Relaxed structures from a DFT study of Ni on Se's site in free-standing monolayer InSe

They can include metastable forms and reference structures, such as a clean host or a free molecule. Learned potentials proposed many of the starting structures, and made any amorphous part.

A slab (In72NiSe71), relaxed in rev-vdW-DF2:
144
Lattice="24.2958 0 0 -12.1479 21.0408 0 0 0 21" pbc="T T F"
Se 0 2.339 7.725
Se -10.111 19.868 7.849
Se 10.111 19.867 7.849
Se 4.058 2.331 7.851
Se 8.098 2.338 7.886
Se 12.148 2.34 7.891
Se 16.198 2.338 7.886
Se 20.238 2.33 7.851
Se 6.075 5.846 7.876
Se 10.123 5.844 7.89
Se 14.173 5.844 7.891
Se 18.221 5.845 7.877
Se -2.022 5.856 7.851
Se 2.023 5.857 7.851
Se -4.049 9.35 7.887
Se 0 9.36 7.867
Se 4.049 9.35 7.886
Se 8.098 9.352 7.89
Se 12.148 9.351 7.892
Se 16.198 9.352 7.891
Se -6.075 12.857 7.891
Se -2.025 12.86 7.883
Se 2.025 12.86 7.883
Se 6.075 12.857 7.89
Se 10.123 12.859 7.89
Se 14.173 12.858 7.89
Se -8.1 16.365 7.886
Se -4.048 16.364 7.883
Se 0 16.365 7.885
Se 4.048 16.364 7.883
Se 8.1 16.366 7.886
Se 12.148 16.364 7.877
Se -6.067 19.868 7.866
Se -2.023 19.872 7.883
Se 2.023 19.872 7.883
Se 6.066 19.868 7.867
In 0 0.036 9.08
In -1.993 3.488 9.085
In 1.993 3.489 9.085
In 12.148 -0.001 9.175
In 6.063 3.506 9.163
In 10.121 3.505 9.179
In 14.175 3.505 9.179
In 18.232 3.506 9.163
In -4.043 7.005 9.163
In 0 7.02 9.153
In 4.043 7.005 9.163
In 8.095 7.012 9.175
In 12.148 7.013 9.18
In 16.201 7.012 9.176
In -6.072 10.519 9.18
In -2.021 10.52 9.169
In 2.021 10.52 9.169
In 6.071 10.519 9.179
In 10.122 10.521 9.18
In 14.174 10.521 9.18
In -8.099 14.03 9.179
In -4.048 14.028 9.175
In 0 14.027 9.173
In 4.048 14.028 9.175
In 8.099 14.03 9.179
In 12.148 14.031 9.175
In -10.128 17.544 9.162
In -6.072 17.538 9.168
In -2.025 17.534 9.173
In 2.025 17.534 9.173
In 6.072 17.537 9.169
In 10.127 17.544 9.163
In -8.094 21.038 9.152
In -4.052 21.038 9.168
In 4.051 21.038 9.169
In 8.093 21.038 9.152
In 0 0.191 11.894
In -1.857 3.41 11.899
In 1.856 3.41 11.899
In 4.044 0.004 11.958
In 8.09 -0.001 11.975
In 12.148 0 11.981
In 16.205 -0.001 11.976
In 20.252 0.004 11.958
In 6.031 3.507 11.97
In 10.112 3.505 11.986
In 14.184 3.505 11.986
In 18.264 3.507 11.97
In -4.028 6.977 11.97
In 0.001 7.007 11.958
In 4.028 6.976 11.97
In 8.091 7.009 11.982
In 12.148 7.011 11.987
In 16.205 7.01 11.983
In -6.067 10.512 11.987
In -2.02 10.514 11.976
In 2.02 10.514 11.976
In 6.066 10.511 11.986
In 10.121 10.522 11.987
In 14.174 10.522 11.987
In -8.103 14.038 11.986
In -4.049 14.028 11.981
In 0 14.025 11.98
In 4.049 14.027 11.981
In 8.103 14.038 11.986
In 12.148 14.036 11.983
In -6.077 17.541 11.975
In -2.027 17.535 11.98
In 2.027 17.535 11.98
In 6.077 17.541 11.976
In -10.144 17.571 11.97
In 10.144 17.571 11.97
Ni 0 2.334 13.241
Se 3.967 2.346 13.219
Se 20.329 2.346 13.219
Se -1.99 5.769 13.219
Se 1.991 5.769 13.22
Se -10.172 19.94 13.218
Se 10.172 19.94 13.219
Se 8.068 2.339 13.259
Se 12.148 2.339 13.269
Se 16.227 2.339 13.26
Se 6.061 5.837 13.268
Se 10.118 5.844 13.273
Se 14.178 5.844 13.274
Se 18.235 5.837 13.268
Se -4.035 9.324 13.26
Se 0 9.336 13.265
Se 4.035 9.324 13.259
Se 8.095 9.348 13.273
Se 16.2 9.348 13.274
Se 12.148 9.351 13.275
Se -6.075 12.858 13.27
Se -2.025 12.853 13.268
Se 2.025 12.852 13.268
Se 6.075 12.858 13.269
Se 10.125 12.863 13.274
Se 14.171 12.863 13.274
Se -8.115 16.391 13.259
Se -4.055 16.368 13.268
Se 0 16.365 13.268
Se 4.055 16.368 13.268
Se 8.115 16.391 13.259
Se 12.148 16.38 13.267
Se -6.087 19.879 13.264
Se -2.03 19.875 13.268
Se 2.029 19.875 13.268
Se 6.087 19.879 13.264

A slab (In72NiSe71, charge -1, net moment 1 μB), relaxed in rev-vdW-DF2:
144
Lattice="24.2958 0 0 -12.1479 21.0408 0 0 0 21" pbc="T T F"
Se 4.059 2.347 7.753
Se 8.111 2.339 7.764
Se 12.157 2.335 7.763
Se 16.204 2.332 7.776
Se 20.252 2.317 7.771
Se 0.056 2.371 7.76
Se -2.009 5.83 7.783
Se 2.037 5.848 7.754
Se 14.189 5.846 7.773
Se 18.24 5.837 7.786
Se 6.087 5.852 7.754
Se 10.139 5.851 7.761
Se -4.046 9.333 7.798
Se 0 9.34 7.783
Se 4.057 9.362 7.764
Se 8.112 9.363 7.761
Se 12.163 9.36 7.772
Se 16.209 9.351 7.787
Se -2.033 12.85 7.781
Se -6.079 12.855 7.798
Se 2.017 12.851 7.776
Se 6.076 12.868 7.763
Se 10.133 12.872 7.773
Se 14.178 12.869 7.787
Se -8.113 16.378 7.798
Se -4.061 16.362 7.781
Se -0.012 16.358 7.778
Se 4.038 16.359 7.773
Se 8.097 16.374 7.776
Se 12.15 16.385 7.787
Se -10.127 19.893 7.783
Se -6.084 19.878 7.783
Se -2.034 19.869 7.776
Se 2.014 19.865 7.773
Se 6.066 19.867 7.783
Se 10.107 19.887 7.772
In 6.066 3.506 9.044
In 10.13 3.509 9.049
In 4.045 7.007 9.044
In 8.104 7.017 9.044
In 6.079 10.525 9.049
In 4.039 0.036 9.075
In 8.087 0.008 9.064
In 12.139 0 9.059
In 20.244 -0.001 9.091
In -0.011 0.05 9.082
In -1.988 3.473 9.085
In 14.18 3.503 9.056
In 18.247 3.489 9.066
In -4.016 6.984 9.087
In 0.026 6.986 9.074
In 12.16 7.017 9.054
In 16.218 7.006 9.068
In -6.061 10.512 9.084
In -2.017 10.507 9.074
In 2.025 10.506 9.064
In 10.132 10.53 9.054
In 14.184 10.527 9.069
In -8.099 14.043 9.084
In -4.05 14.027 9.074
In -0.007 14.018 9.066
In 4.045 14.02 9.059
In 8.099 14.036 9.056
In 12.151 14.05 9.068
In -6.082 17.548 9.074
In -2.036 17.533 9.066
In 2.015 17.528 9.062
In 6.066 17.531 9.064
In -10.133 17.578 9.088
In 10.121 17.565 9.067
In 4.043 21.035 9.064
In 2.067 3.531 9.177
In 6.084 3.514 11.85
In 4.06 7.018 11.85
In 8.112 7.021 11.85
In 8.075 0.012 11.872
In 12.128 -0.002 11.865
In 4.013 0.053 11.885
In 24.112 0.262 11.895
In 22.406 3.215 11.898
In 10.135 3.509 11.854
In 14.172 3.502 11.861
In 18.227 3.481 11.872
In -3.983 6.925 11.895
In 0.027 6.955 11.885
In 12.164 7.018 11.86
In 16.222 7.005 11.874
In -6.052 10.499 11.891
In -2.017 10.497 11.879
In 2.023 10.494 11.872
In 6.082 10.529 11.854
In 10.135 10.532 11.86
In 14.187 10.529 11.875
In -4.053 14.025 11.88
In -0.011 14.013 11.872
In 4.038 14.011 11.865
In 8.094 14.03 11.861
In -8.106 14.057 11.891
In 12.153 14.054 11.874
In -2.043 17.531 11.873
In 2.006 17.523 11.868
In 6.052 17.516 11.87
In -10.167 17.636 11.896
In -6.091 17.552 11.879
In 10.104 17.552 11.873
In 4.023 21.031 11.87
In 8.056 21.017 11.905
In 1.897 3.431 12.037
Se 8.126 2.351 13.148
Se -1.964 5.694 13.128
Se 6.099 5.859 13.136
Se 10.138 5.851 13.141
Se 4.074 9.368 13.148
Se 8.112 9.361 13.141
Se -10.223 20.001 13.128
Ni 0.015 2.345 13.247
Se 12.15 2.336 13.153
Se 16.177 2.328 13.156
Se 20.19 2.3 13.192
Se 4.131 2.357 13.19
Se 14.182 5.843 13.151
Se 18.233 5.822 13.164
Se 2.081 5.904 13.19
Se -4.03 9.302 13.162
Se -0.001 9.324 13.157
Se 16.202 9.345 13.167
Se 12.157 9.357 13.152
Se -2.033 12.845 13.165
Se 2.015 12.843 13.155
Se -6.079 12.855 13.165
Se 6.074 12.861 13.153
Se 10.126 12.868 13.151
Se 14.169 12.866 13.167
Se 4.025 16.345 13.157
Se -8.131 16.407 13.162
Se -4.065 16.365 13.165
Se -0.018 16.355 13.157
Se 8.08 16.353 13.156
Se 12.134 16.386 13.165
Se 6.018 19.839 13.17
Se 10.064 19.843 13.192
Se -6.098 19.885 13.157
Se -2.043 19.871 13.155
Se 1.995 19.86 13.157

A slab (In72NiSe71, charge -2), relaxed in r2SCAN+rVV10:
144
Lattice="24.0428 0 0 -12.0214 20.8217 0 0 0 21" pbc="T T F"
Se 12.034 2.306 7.746
Se 6.028 5.793 7.746
Se 10.042 5.793 7.741
Se 8.035 9.271 7.742
Se 6.013 12.74 7.748
Se 4.005 2.332 7.776
Se 8.03 2.314 7.753
Se 16.04 2.303 7.775
Se 20.049 2.283 7.789
Se -1.982 5.766 7.78
Se 2.021 5.77 7.776
Se 14.051 5.786 7.758
Se 18.064 5.767 7.798
Se -4.003 9.226 7.804
Se 0.003 9.224 7.801
Se 4.018 9.267 7.754
Se 12.045 9.268 7.755
Se 16.047 9.254 7.779
Se -6.018 12.72 7.8
Se -2.014 12.709 7.779
Se 1.994 12.711 7.776
Se 10.034 12.747 7.76
Se 14.034 12.741 7.781
Se -8.037 16.213 7.805
Se -4.025 16.191 7.78
Se -0.017 16.184 7.776
Se 3.995 16.189 7.773
Se 8.014 16.211 7.778
Se 12.024 16.231 7.8
Se -10.024 19.695 7.789
Se -6.034 19.681 7.802
Se -2.02 19.661 7.776
Se 1.993 19.655 7.773
Se 6.015 19.667 7.813
Se 10.003 19.694 7.797
Se 0.086 2.368 7.901
In 12.01 0 9.038
In 5.999 3.467 9.028
In 10.028 3.473 9.015
In 14.036 3.465 9.027
In 4 6.931 9.029
In 8.023 6.945 9.012
In 12.042 6.946 9.021
In 16.062 6.929 9.047
In 6.019 10.418 9.017
In 10.033 10.426 9.022
In 14.045 10.422 9.043
In -0.01 13.865 9.049
In 4.002 13.87 9.039
In 8.017 13.895 9.03
In 12.029 13.917 9.049
In -2.021 17.348 9.05
In 1.991 17.343 9.046
In 7.995 0.015 9.054
In 20.053 0.011 9.131
In 3.974 0.054 9.088
In 18.071 3.439 9.065
In -3.95 6.896 9.091
In 0.029 6.882 9.084
In -5.991 10.398 9.071
In -1.994 10.387 9.063
In 2.008 10.385 9.054
In -8.015 13.905 9.072
In -4.007 13.88 9.059
In 6.004 17.349 9.059
In -10.028 17.422 9.095
In -6.025 17.37 9.064
In 10.013 17.402 9.07
In 4.002 20.815 9.058
In -0.003 0.035 9.159
In -1.986 3.455 9.156
In 2.095 3.521 9.322
In 7.979 0.021 11.84
In 18.016 3.428 11.85
In 6.049 3.478 11.81
In 10.043 3.475 11.797
In 14.014 3.465 11.808
In 16.064 6.931 11.83
In 4.033 6.966 11.81
In 8.038 6.954 11.794
In 12.047 6.95 11.804
In -1.995 10.373 11.846
In 2.005 10.366 11.84
In 6.028 10.429 11.799
In 10.039 10.428 11.805
In 14.048 10.424 11.828
In -4.012 13.876 11.843
In -0.018 13.856 11.834
In 3.991 13.855 11.825
In 8.007 13.878 11.812
In 12.031 13.919 11.832
In -2.032 17.346 11.834
In 1.976 17.334 11.831
In 5.98 17.323 11.842
In -6.036 17.374 11.847
In -0.029 20.819 11.824
In 3.968 20.808 11.841
In 3.932 0.081 11.883
In 23.742 0.331 11.927
In 22.153 3.042 11.926
In -3.902 6.809 11.88
In 0.034 6.827 11.879
In -5.98 10.38 11.855
In -8.024 13.922 11.856
In 9.977 17.366 11.855
In -10.076 17.507 11.884
In 7.973 20.798 11.933
In 1.906 3.401 12.204
Se 8.083 2.334 13.098
Se 12.023 2.312 13.094
Se 15.966 2.3 13.11
Se -1.933 5.59 13.11
Se 6.059 5.81 13.073
Se 10.046 5.796 13.07
Se 14.035 5.783 13.084
Se 18.036 5.76 13.111
Se -3.987 9.19 13.11
Se -0.002 9.214 13.1
Se 16.032 9.247 13.112
Se 4.059 9.299 13.099
Se 8.04 9.271 13.071
Se 12.036 9.263 13.085
Se -6.018 12.718 13.11
Se -2.017 12.704 13.115
Se 1.988 12.7 13.099
Se 6.012 12.727 13.095
Se 10.024 12.734 13.087
Se 14.022 12.731 13.112
Se -8.057 16.242 13.113
Se -4.028 16.189 13.115
Se -0.029 16.176 13.103
Se 3.965 16.161 13.106
Se 7.974 16.152 13.112
Se 12.005 16.211 13.116
Se 1.954 19.644 13.105
Se 5.919 19.611 13.134
Se -6.04 19.678 13.103
Se -2.029 19.661 13.099
Se -10.147 19.822 13.112
Se 4.201 2.327 13.2
Se 19.88 2.263 13.219
Se 2.111 5.932 13.195
Se 9.906 19.569 13.215
Ni 0.016 2.339 13.259

A slab (In72NiSe71, charge -2, net moment 2 μB), relaxed in rev-vdW-DF2:
144
Lattice="24.2958 0 0 -12.1479 21.0408 0 0 0 21" pbc="T T F"
Se 4.058 2.349 7.759
Se 8.111 2.341 7.775
Se 12.157 2.336 7.773
Se 16.204 2.333 7.783
Se 20.254 2.318 7.773
Se 0.059 2.372 7.763
Se -2.007 5.829 7.786
Se 2.039 5.847 7.758
Se 14.189 5.847 7.781
Se 18.241 5.837 7.793
Se 6.087 5.852 7.765
Se 10.14 5.851 7.771
Se -4.045 9.332 7.806
Se 0.001 9.337 7.793
Se 4.058 9.36 7.774
Se 8.113 9.362 7.771
Se 12.164 9.361 7.782
Se 16.209 9.352 7.796
Se -2.033 12.849 7.792
Se 2.018 12.85 7.786
Se -6.079 12.855 7.807
Se 6.077 12.867 7.773
Se 10.134 12.872 7.781
Se 14.179 12.869 7.796
Se -8.113 16.378 7.806
Se -4.062 16.363 7.792
Se -0.012 16.358 7.789
Se 4.039 16.359 7.783
Se 8.098 16.374 7.783
Se 12.151 16.386 7.792
Se -10.126 19.894 7.785
Se -6.085 19.88 7.793
Se -2.035 19.87 7.787
Se 2.014 19.866 7.783
Se 6.067 19.868 7.79
Se 10.109 19.888 7.771
In -0.011 0.048 9.082
In 4.037 0.038 9.083
In 8.087 0.009 9.075
In 12.139 0.001 9.069
In 20.246 0 9.094
In -1.987 3.473 9.086
In 6.066 3.507 9.053
In 10.131 3.51 9.06
In 14.181 3.504 9.065
In 18.248 3.49 9.071
In -4.014 6.983 9.093
In 0.027 6.984 9.083
In 4.045 7.006 9.053
In 8.105 7.017 9.055
In 12.161 7.018 9.065
In 16.219 7.007 9.077
In -6.06 10.513 9.093
In -2.017 10.506 9.083
In 2.026 10.506 9.075
In 6.081 10.525 9.059
In 10.133 10.53 9.065
In 14.185 10.528 9.079
In -8.098 14.043 9.093
In -4.05 14.027 9.085
In -0.007 14.017 9.077
In 4.046 14.019 9.069
In 8.101 14.036 9.065
In 12.153 14.05 9.077
In -6.082 17.548 9.084
In -2.036 17.533 9.077
In 2.015 17.528 9.072
In 6.066 17.532 9.071
In -10.132 17.579 9.093
In 10.122 17.566 9.071
In 4.043 21.036 9.071
In 2.07 3.533 9.181
In 8.074 0.013 11.886
In 12.128 -0.001 11.879
In 4.009 0.055 11.897
In 24.112 0.264 11.893
In 22.408 3.216 11.899
In 6.083 3.515 11.861
In 10.136 3.511 11.867
In 14.173 3.504 11.873
In 18.229 3.482 11.88
In -3.981 6.922 11.904
In 0.027 6.95 11.898
In 4.06 7.016 11.861
In 8.113 7.022 11.864
In 12.165 7.019 11.874
In 16.224 7.005 11.886
In -6.052 10.499 11.903
In -2.017 10.496 11.892
In 2.024 10.493 11.885
In 6.084 10.529 11.867
In 10.136 10.532 11.874
In 14.188 10.53 11.889
In -4.052 14.025 11.894
In -0.011 14.012 11.887
In 4.039 14.011 11.879
In 8.096 14.029 11.873
In -8.106 14.058 11.903
In 12.154 14.055 11.886
In -2.043 17.532 11.887
In 2.007 17.524 11.882
In 6.053 17.517 11.88
In -10.168 17.639 11.904
In -6.091 17.553 11.892
In 10.106 17.554 11.88
In 4.024 21.032 11.881
In 8.058 21.018 11.913
In 1.902 3.436 12.041
Se -1.965 5.69 13.14
Se 6.098 5.859 13.149
Se -10.228 20.002 13.138
Ni 0.018 2.346 13.242
Se 12.151 2.339 13.166
Se 16.18 2.329 13.166
Se 20.194 2.302 13.199
Se 4.129 2.36 13.203
Se 8.124 2.354 13.161
Se 14.184 5.843 13.164
Se 18.236 5.821 13.176
Se 2.083 5.902 13.204
Se 10.139 5.852 13.156
Se -4.029 9.297 13.173
Se 0 9.32 13.168
Se 16.204 9.345 13.181
Se 4.076 9.365 13.161
Se 8.113 9.361 13.156
Se 12.158 9.357 13.166
Se -2.032 12.843 13.18
Se 2.016 12.841 13.169
Se -6.08 12.855 13.178
Se 6.076 12.86 13.166
Se 10.128 12.87 13.164
Se 14.17 12.868 13.18
Se 4.027 16.346 13.169
Se -8.135 16.41 13.173
Se -4.067 16.366 13.18
Se -0.018 16.355 13.172
Se 8.083 16.355 13.165
Se 12.134 16.389 13.175
Se 6.021 19.841 13.18
Se 10.067 19.845 13.198
Se -6.102 19.887 13.169
Se -2.044 19.873 13.169
Se 1.997 19.862 13.17
